Relaxed structures from a DFT study of HCHO adsorbed on Si-terminated Mo3Si(110)

They can include metastable forms and reference structures, such as a clean host or a free molecule. Learned potentials proposed many of the starting structures, and made any amorphous part.

A slab (CH2Mo48OSi24), relaxed in rev-vdW-DF2 with the first 32 atoms held:
76
Lattice="11.9807 0 0 -3.9936 11.2955 0 0 0 22.5" pbc="T T F"
Si 5.99 0 6
Si 9.984 1.412 6
Si 1.997 2.824 6
Si 5.99 4.236 6
Si -1.997 5.648 6
Si 1.997 7.06 6
Si 5.99 8.472 6
Si -1.997 9.884 6
Mo 0.499 0.706 6.865
Mo 3.494 0.706 6.865
Mo -0.499 3.53 6.865
Mo 8.486 3.53 6.865
Mo 4.493 6.354 6.865
Mo 7.488 6.354 6.865
Mo 0.499 9.178 6.865
Mo 3.494 9.178 6.865
Mo 7.987 0.706 7.729
Mo 5.99 2.118 7.729
Mo 3.994 3.53 7.729
Mo 1.997 4.942 7.729
Mo 0 6.354 7.729
Mo -1.997 7.766 7.729
Mo 7.987 9.178 7.729
Mo 5.99 10.589 7.729
Mo 1.498 2.118 8.594
Mo 10.483 2.118 8.594
Mo 6.489 4.942 8.594
Mo 9.485 4.942 8.594
Mo 2.496 7.766 8.594
Mo 5.491 7.766 8.594
Mo -1.498 10.589 8.594
Mo 1.498 10.589 8.594
Si 0.014 0.009 9.432
Si 3.989 1.407 9.42
Si 7.988 2.845 9.44
Si -0.005 4.228 9.437
Si 4.007 5.653 9.448
Si 7.984 7.052 9.43
Si 0.012 8.489 9.442
Si 3.981 9.873 9.441
Mo 9.424 0.62 10.31
Mo 6.526 0.796 10.315
Mo 2.557 3.612 10.319
Mo 1.454 6.265 10.319
Mo -1.434 6.441 10.317
Mo -2.551 9.093 10.32
Mo 6.55 9.263 10.314
Mo 5.413 3.435 10.367
Mo -0.009 2.107 11.138
Mo 6.006 6.367 11.141
Mo 2.005 0.709 11.16
Mo 9.995 3.534 11.16
Mo 8.021 4.968 11.159
Mo 4 7.769 11.169
Mo 2.001 9.174 11.161
Mo 0.011 10.599 11.177
Mo 7.556 2.192 12.077
Mo 0.467 4.877 12.112
Mo 3.57 5.023 12.122
Mo 8.452 7.705 12.111
Mo -0.439 7.838 12.102
Mo 4.46 10.536 12.108
Mo 7.537 10.649 12.099
Mo 4.357 1.97 12.208
Si 6.061 0.061 12.699
Si 9.95 1.347 12.682
Si 1.979 2.886 12.662
Si 6.068 4.232 12.662
Si -1.921 5.723 12.693
Si 1.968 6.986 12.7
Si 6.043 8.53 12.686
Si -2.038 9.819 12.688
O 4.849 4.305 13.915
C 4.546 2.876 14.255
H 5.402 2.505 14.84
H 3.662 2.904 14.906

A slab (CH2Mo48OSi24), relaxed in rev-vdW-DF2 with the first 32 atoms held:
76
Lattice="11.9807 0 0 -3.9936 11.2955 0 0 0 22.5" pbc="T T F"
Si 5.99 0 6
Si 9.984 1.412 6
Si 1.997 2.824 6
Si 5.99 4.236 6
Si -1.997 5.648 6
Si 1.997 7.06 6
Si 5.99 8.472 6
Si -1.997 9.884 6
Mo 0.499 0.706 6.865
Mo 3.494 0.706 6.865
Mo -0.499 3.53 6.865
Mo 8.486 3.53 6.865
Mo 4.493 6.354 6.865
Mo 7.488 6.354 6.865
Mo 0.499 9.178 6.865
Mo 3.494 9.178 6.865
Mo 7.987 0.706 7.729
Mo 5.99 2.118 7.729
Mo 3.994 3.53 7.729
Mo 1.997 4.942 7.729
Mo 0 6.354 7.729
Mo -1.997 7.766 7.729
Mo 7.987 9.178 7.729
Mo 5.99 10.589 7.729
Mo 1.498 2.118 8.594
Mo 10.483 2.118 8.594
Mo 6.489 4.942 8.594
Mo 9.485 4.942 8.594
Mo 2.496 7.766 8.594
Mo 5.491 7.766 8.594
Mo -1.498 10.589 8.594
Mo 1.498 10.589 8.594
Si 0.009 0.009 9.436
Si 3.98 1.401 9.442
Si 7.999 2.834 9.436
Si -0.003 4.234 9.434
Si 3.996 5.653 9.438
Si 7.983 7.049 9.44
Si 0.009 8.485 9.44
Si 3.985 9.869 9.434
Mo 9.423 0.617 10.316
Mo 6.55 0.787 10.315
Mo 5.434 3.444 10.305
Mo 1.436 6.278 10.305
Mo -1.422 6.424 10.321
Mo -2.553 9.094 10.318
Mo 6.553 9.263 10.32
Mo 2.525 3.61 10.352
Mo 0.003 2.109 11.141
Mo 1.992 0.705 11.165
Mo 9.985 3.527 11.153
Mo 7.985 4.941 11.156
Mo 5.997 6.362 11.157
Mo 3.998 7.779 11.157
Mo 2.004 9.176 11.16
Mo 0.005 10.591 11.162
Mo 3.568 5.048 12.04
Mo 4.45 2.061 12.091
Mo 7.533 2.18 12.101
Mo 8.444 7.703 12.109
Mo -0.437 7.825 12.101
Mo 4.452 10.53 12.112
Mo 7.537 10.653 12.111
Mo 0.362 4.752 12.165
Si 6.037 0.063 12.683
Si 9.944 1.351 12.682
Si 5.938 4.168 12.682
Si -1.967 5.717 12.696
Si 1.941 6.957 12.682
Si 6.039 8.54 12.69
Si -2.032 9.811 12.688
Si 2.053 2.817 12.812
C 0.6 4.087 14.284
O 1.605 3.034 14.41
H -0.37 3.658 14.592
H 0.873 4.91 14.96

A slab (CH2Mo48OSi24), relaxed in rev-vdW-DF2 with the first 32 atoms held:
76
Lattice="11.9807 0 0 -3.9936 11.2955 0 0 0 22.5" pbc="T T F"
Si 5.99 0 6
Si 9.984 1.412 6
Si 1.997 2.824 6
Si 5.99 4.236 6
Si -1.997 5.648 6
Si 1.997 7.06 6
Si 5.99 8.472 6
Si -1.997 9.884 6
Mo 0.499 0.706 6.865
Mo 3.494 0.706 6.865
Mo -0.499 3.53 6.865
Mo 8.486 3.53 6.865
Mo 4.493 6.354 6.865
Mo 7.488 6.354 6.865
Mo 0.499 9.178 6.865
Mo 3.494 9.178 6.865
Mo 7.987 0.706 7.729
Mo 5.99 2.118 7.729
Mo 3.994 3.53 7.729
Mo 1.997 4.942 7.729
Mo 0 6.354 7.729
Mo -1.997 7.766 7.729
Mo 7.987 9.178 7.729
Mo 5.99 10.589 7.729
Mo 1.498 2.118 8.594
Mo 10.483 2.118 8.594
Mo 6.489 4.942 8.594
Mo 9.485 4.942 8.594
Mo 2.496 7.766 8.594
Mo 5.491 7.766 8.594
Mo -1.498 10.589 8.594
Mo 1.498 10.589 8.594
Si 3.983 1.399 9.429
Si 7.992 2.839 9.435
Si -0.01 4.23 9.437
Si 4 5.661 9.436
Si 7.989 7.057 9.435
Si 0.007 8.485 9.44
Si 3.992 9.866 9.444
Si -3.992 11.293 9.438
Mo 9.421 0.627 10.302
Mo 6.546 0.795 10.313
Mo 5.429 3.446 10.316
Mo 2.557 3.62 10.317
Mo 1.437 6.273 10.315
Mo -1.47 6.455 10.327
Mo -2.546 9.089 10.317
Mo 6.568 9.218 10.374
Mo 2.012 0.718 11.15
Mo 5.983 6.353 11.137
Mo 0.008 2.128 11.152
Mo 9.986 3.525 11.15
Mo 7.988 4.943 11.155
Mo 3.977 7.755 11.156
Mo 1.994 9.187 11.16
Mo -0.001 10.601 11.158
Mo 7.592 10.723 12.037
Mo 4.454 2.065 12.11
Mo 7.532 2.184 12.098
Mo 0.463 4.878 12.103
Mo 3.541 5.011 12.108
Mo -0.464 7.851 12.103
Mo 4.446 10.549 12.09
Mo 8.354 7.553 12.228
Si 6.032 0.071 12.685
Si 9.942 1.348 12.68
Si 2.051 2.892 12.686
Si 5.95 4.188 12.681
Si -1.917 5.673 12.688
Si 1.935 7.002 12.685
Si -2.062 9.815 12.694
Si 5.904 8.538 12.778
O 8.002 7.491 14.156
C 6.731 8.01 14.474
H 6.114 7.229 14.957
H 6.825 8.885 15.145

A slab (CH2Mo48OSi24), relaxed in rev-vdW-DF2 with the first 32 atoms held:
76
Lattice="11.9807 0 0 -3.9936 11.2955 0 0 0 22.5" pbc="T T F"
Si 5.99 0 6
Si 9.984 1.412 6
Si 1.997 2.824 6
Si 5.99 4.236 6
Si -1.997 5.648 6
Si 1.997 7.06 6
Si 5.99 8.472 6
Si -1.997 9.884 6
Mo 0.499 0.706 6.865
Mo 3.494 0.706 6.865
Mo -0.499 3.53 6.865
Mo 8.486 3.53 6.865
Mo 4.493 6.354 6.865
Mo 7.488 6.354 6.865
Mo 0.499 9.178 6.865
Mo 3.494 9.178 6.865
Mo 7.987 0.706 7.729
Mo 5.99 2.118 7.729
Mo 3.994 3.53 7.729
Mo 1.997 4.942 7.729
Mo 0 6.354 7.729
Mo -1.997 7.766 7.729
Mo 7.987 9.178 7.729
Mo 5.99 10.589 7.729
Mo 1.498 2.118 8.594
Mo 10.483 2.118 8.594
Mo 6.489 4.942 8.594
Mo 9.485 4.942 8.594
Mo 2.496 7.766 8.594
Mo 5.491 7.766 8.594
Mo -1.498 10.589 8.594
Mo 1.498 10.589 8.594
Si 0.021 0.018 9.445
Si 3.976 1.393 9.445
Si 7.996 2.821 9.417
Si 0 4.246 9.446
Si 3.996 5.666 9.435
Si 7.979 7.058 9.433
Si 0.013 8.474 9.445
Si 3.992 9.89 9.416
Mo 9.436 0.623 10.322
Mo 6.55 0.787 10.317
Mo 5.418 3.434 10.31
Mo 2.525 3.617 10.315
Mo -1.45 6.435 10.327
Mo -2.531 9.089 10.323
Mo 6.562 9.271 10.313
Mo 1.431 6.286 10.417
Mo 9.989 3.522 11.139
Mo 7.953 4.906 11.105
Mo 4.063 7.815 11.112
Mo 2.022 9.198 11.14
Mo 2.005 0.707 11.176
Mo 0.015 2.128 11.181
Mo 6.005 6.351 11.152
Mo -0.003 10.569 11.182
Mo 4.443 2.054 12.108
Mo 7.539 2.178 12.097
Mo 3.571 5.004 12.055
Mo 8.445 7.686 12.106
Mo -0.42 7.77 12.14
Mo 4.461 10.531 12.107
Mo 7.553 10.656 12.11
Mo 0.355 4.925 12.199
Si 6.038 0.063 12.687
Si 9.949 1.35 12.688
Si 2.034 2.936 12.707
Si 5.954 4.16 12.677
Si 9.835 5.634 12.663
Si 2.287 7.159 12.724
Si 6.069 8.549 12.691
Si -2.021 9.783 12.71
O 0.177 6.459 13.789
C 1.41 6.934 14.403
H 1.209 7.852 14.979
H 1.826 6.158 15.064

A slab (CH2Mo48OSi24), relaxed in rev-vdW-DF2 with the first 32 atoms held:
76
Lattice="11.9807 0 0 -3.9936 11.2955 0 0 0 22.5" pbc="T T F"
Si 5.99 0 6
Si 9.984 1.412 6
Si 1.997 2.824 6
Si 5.99 4.236 6
Si -1.997 5.648 6
Si 1.997 7.06 6
Si 5.99 8.472 6
Si -1.997 9.884 6
Mo 0.499 0.706 6.865
Mo 3.494 0.706 6.865
Mo -0.499 3.53 6.865
Mo 8.486 3.53 6.865
Mo 4.493 6.354 6.865
Mo 7.488 6.354 6.865
Mo 0.499 9.178 6.865
Mo 3.494 9.178 6.865
Mo 7.987 0.706 7.729
Mo 5.99 2.118 7.729
Mo 3.994 3.53 7.729
Mo 1.997 4.942 7.729
Mo 0 6.354 7.729
Mo -1.997 7.766 7.729
Mo 7.987 9.178 7.729
Mo 5.99 10.589 7.729
Mo 1.498 2.118 8.594
Mo 10.483 2.118 8.594
Mo 6.489 4.942 8.594
Mo 9.485 4.942 8.594
Mo 2.496 7.766 8.594
Mo 5.491 7.766 8.594
Mo -1.498 10.589 8.594
Mo 1.498 10.589 8.594
Si 0.008 0.004 9.424
Si 3.988 1.411 9.445
Si 7.993 2.841 9.434
Si -0.007 4.229 9.433
Si 4.004 5.656 9.448
Si 7.985 7.059 9.422
Si 0.019 8.489 9.446
Si 3.976 9.869 9.443
Mo 9.418 0.614 10.313
Mo 6.526 0.795 10.313
Mo 2.552 3.608 10.313
Mo 1.452 6.267 10.323
Mo -1.431 6.444 10.315
Mo -2.549 9.094 10.322
Mo 6.55 9.26 10.316
Mo 5.427 3.464 10.37
Mo 2.003 0.696 11.145
Mo -0.021 2.097 11.127
Mo 8.027 4.971 11.137
Mo 6.005 6.364 11.147
Mo 9.994 3.528 11.151
Mo 3.994 7.758 11.173
Mo 2.005 9.184 11.177
Mo 0.012 10.6 11.18
Mo 7.567 2.182 12.057
Mo 0.448 4.865 12.102
Mo 3.543 4.96 12.134
Mo 8.451 7.706 12.109
Mo -0.442 7.83 12.113
Mo 4.443 10.523 12.108
Mo 7.537 10.646 12.101
Mo 4.414 2.162 12.2
Si 6.028 0.116 12.702
Si 9.951 1.335 12.678
Si 1.924 2.839 12.652
Si 6.191 4.284 12.727
Si -1.928 5.721 12.69
Si 1.967 6.976 12.701
Si 6.036 8.533 12.687
Si -2.032 9.822 12.691
C 4.478 3.687 14.021
H 3.709 4.472 14.292
O 5.785 4.214 14.361
H 4.204 2.825 14.663
